Relaxed crystal structures

Ba3P2Se8 (P21/c), relaxed in r2SCAN+rVV10:
{"group": "P2_1/c", "cell": {"a": 18.019, "b": 6.888, "c": 12.241, "beta": 89.69}, "sites": [["Ba", "4e", 0.0783, 0.0083, 0.1478], ["Ba", "4e", 0.2545, 0.0682, 0.4719], ["Ba", "4e", 0.4231, 0.516, 0.3271], ["P", "4e", 0.1389, 0.5459, 0.3326], ["P", "4e", 0.3619, 0.0206, 0.1673], ["Se", "4e", 0.0695, 0.716, 0.8975], ["Se", "4e", 0.0908, 0.2309, 0.8927], ["Se", "4e", 0.1248, 0.5472, 0.1537], ["Se", "4e", 0.2486, 0.5856, 0.409], ["Se", "4e", 0.2513, 0.1429, 0.2005], ["Se", "4e", 0.3781, 0.7345, 0.0913], ["Se", "4e", 0.4199, 0.0098, 0.326], ["Se", "4e", 0.421, 0.2345, 0.0646]]}

Cs2Ba2O3 (P21/c), relaxed in r2SCAN+rVV10:
{"group": "P2_1/c", "cell": {"a": 7.348, "b": 7.604, "c": 7.703, "beta": 118.4}, "sites": [["Cs", "4e", 0.1561, 0.1573, 0.4106], ["Ba", "4e", 0.3358, 0.631, 0.5701], ["O", "2a", 0, 0, 0], ["O", "4e", 0.3625, 0.5801, 0.2485]]}

Cs2Ba2O3 (R-3m), relaxed in r2SCAN+rVV10:
{"group": "R-3m", "cell": {"a": 3.952, "c": 39.182}, "sites": [["Cs", "6c", 0, 0, 0.1209], ["Ba", "6c", 0, 0, 0.3735], ["O", "3a", 0, 0, 0], ["O", "6c", 0, 0, 0.7465]]}

Cs2Ba2O3 (R-3m), relaxed in r2SCAN:
{"group": "R-3m", "cell": {"a": 3.979, "c": 40.222}, "sites": [["Cs", "6c", 0, 0, 0.1181], ["Ba", "6c", 0, 0, 0.3726], ["O", "3a", 0, 0, 0], ["O", "6c", 0, 0, 0.7447]]}

KBaBO3 (C2/m), relaxed in r2SCAN+rVV10:
{"group": "C2/m", "cell": {"a": 9.797, "b": 5.809, "c": 6.552, "beta": 102.49}, "sites": [["K", "2a", 0, 0, 0], ["K", "2c", 0, 0, 0.5], ["Ba", "4i", 0.3309, 0, 0.2671], ["B", "4i", 0.3338, 0, 0.7486], ["O", "4i", 0.2217, 0, 0.8456], ["O", "8j", 0.1099, 0.2963, 0.305]]}

Ba3Te4O11 (P-1), relaxed in r2SCAN+rVV10:
{"group": "P-1", "cell": {"a": 7.848, "b": 9.418, "c": 9.961, "alpha": 97.68, "beta": 110.61, "gamma": 103.48}, "sites": [["Ba", "2i", 0.1418, 0.4064, 0.1772], ["Ba", "2i", 0.2836, 0.5447, 0.6267], ["Ba", "2i", 0.3083, 0.0131, 0.1113], ["Te", "2i", 0.0511, 0.762, 0.2842], ["Te", "2i", 0.0853, 0.883, 0.7012], ["Te", "2i", 0.4314, 0.1886, 0.5384], ["Te", "2i", 0.4757, 0.3111, 0.9416], ["O", "2i", 0.0029, 0.0516, 0.157], ["O", "2i", 0.0656, 0.6854, 0.1079], ["O", "2i", 0.0678, 0.5999, 0.3704], ["O", "2i", 0.141, 0.2772, 0.4157], ["O", "2i", 0.2176, 0.7667, 0.8091], ["O", "2i", 0.2635, 0.3566, 0.813], ["O", "2i", 0.3382, 0.8721, 0.3657], ["O", "2i", 0.4024, 0.3156, 0.1001], ["O", "2i", 0.4039, 0.1034, 0.8727], ["O", "2i", 0.4639, 0.6112, 0.3564], ["O", "2i", 0.4732, 0.2078, 0.3701]]}

Ba3SiO5 (I4/mcm), relaxed in r2SCAN+rVV10:
{"group": "I4/mcm", "cell": {"a": 7.252, "c": 11.244}, "sites": [["Ba", "4a", 0, 0, 0.25], ["Ba", "8h", 0.1815, 0.6815, 0], ["Si", "4b", 0, 0.5, 0.25], ["O", "4c", 0, 0, 0], ["O", "16l", 0.128, 0.628, 0.3374]]}

Rb2BaCl6 (P-1), relaxed in r2SCAN+rVV10:
{"group": "P-1", "cell": {"a": 4.565, "b": 7.721, "c": 8.738, "alpha": 69.63, "beta": 83, "gamma": 75.18}, "sites": [["Rb", "2i", 0.2405, 0.6078, 0.7105], ["Ba", "1a", 0, 0, 0], ["Cl", "2i", 0.1365, 0.684, 0.3235], ["Cl", "2i", 0.3223, 0.0887, 0.5477], ["Cl", "2i", 0.3672, 0.2451, 0.068]]}

BaSiO3 (Pnma), relaxed in r2SCAN+rVV10:
{"group": "Pnma", "cell": {"a": 4.591, "b": 5.665, "c": 12.103}, "sites": [["Ba", "4c", 0.269, 0.25, 0.0946], ["Si", "4c", 0.6711, 0.25, 0.6724], ["O", "4c", 0.817, 0.25, 0.7977], ["O", "8d", 0.7403, 0.0138, 0.6049]]}
